Relaxed crystal structures

NaMnSb (P4/nmm), relaxed in r2SCAN+rVV10:
{"group": "P4/nmm", "origin": 2, "cell": {"a": 4.419, "c": 7.445}, "sites": [["Na", "2c", 0.25, 0.25, 0.3484], ["Mn", "2a", 0.75, 0.25, 0], ["Sb", "2c", 0.25, 0.25, 0.7781]]}

LiMnSb (P4/nmm), relaxed in r2SCAN+rVV10:
{"group": "P4/nmm", "origin": 2, "cell": {"a": 4.239, "c": 6.868}, "sites": [["Li", "2c", 0.25, 0.25, 0.335], ["Mn", "2a", 0.75, 0.25, 0], ["Sb", "2c", 0.25, 0.25, 0.7493]]}

LiMnSb (P4/nmm), relaxed in r2SCAN+rVV10:
{"group": "P4/nmm", "origin": 2, "cell": {"a": 4.497, "c": 6.585}, "sites": [["Li", "2b", 0.75, 0.25, 0.5], ["Mn", "2a", 0.75, 0.25, 0], ["Sb", "2c", 0.25, 0.25, 0.7587]]}

BaCrSb (P4/nmm), relaxed in r2SCAN+rVV10:
{"group": "P4/nmm", "origin": 2, "cell": {"a": 4.827, "c": 7.737}, "sites": [["Ba", "2c", 0.25, 0.25, 0.318], ["Cr", "2a", 0.75, 0.25, 0], ["Sb", "2c", 0.25, 0.25, 0.7979]]}

MnCuSb (F-43m), relaxed in r2SCAN+rVV10:
{"group": "F-43m", "cell": {"a": 6.056}, "sites": [["Cu", "4c", 0.25, 0.25, 0.25], ["Mn", "4a", 0, 0, 0], ["Sb", "4b", 0.5, 0.5, 0.5]]}

NaFeSb (P4/nmm), relaxed in r2SCAN+rVV10:
{"group": "P4/nmm", "origin": 2, "cell": {"a": 4.27, "c": 7.327}, "sites": [["Na", "2c", 0.25, 0.25, 0.3449], ["Fe", "2a", 0.75, 0.25, 0], ["Sb", "2c", 0.25, 0.25, 0.7839]]}

LiMnSb (P4/nmm), relaxed in r2SCAN+rVV10:
{"group": "P4/nmm", "origin": 2, "cell": {"a": 4.365, "c": 13.542}, "sites": [["Li", "2a", 0.75, 0.25, 0], ["Li", "2c", 0.25, 0.25, 0.4188], ["Mn", "4f", 0.75, 0.25, 0.2488], ["Sb", "2c", 0.25, 0.25, 0.128], ["Sb", "2c", 0.25, 0.25, 0.6274]]}

NaMnSb (P4/nmm), relaxed in HSE06:
{"group": "P4/nmm", "origin": 2, "cell": {"a": 4.51, "c": 7.545}, "sites": [["Na", "2c", 0.25, 0.25, 0.3509], ["Mn", "2a", 0.75, 0.25, 0], ["Sb", "2c", 0.25, 0.25, 0.7774]]}
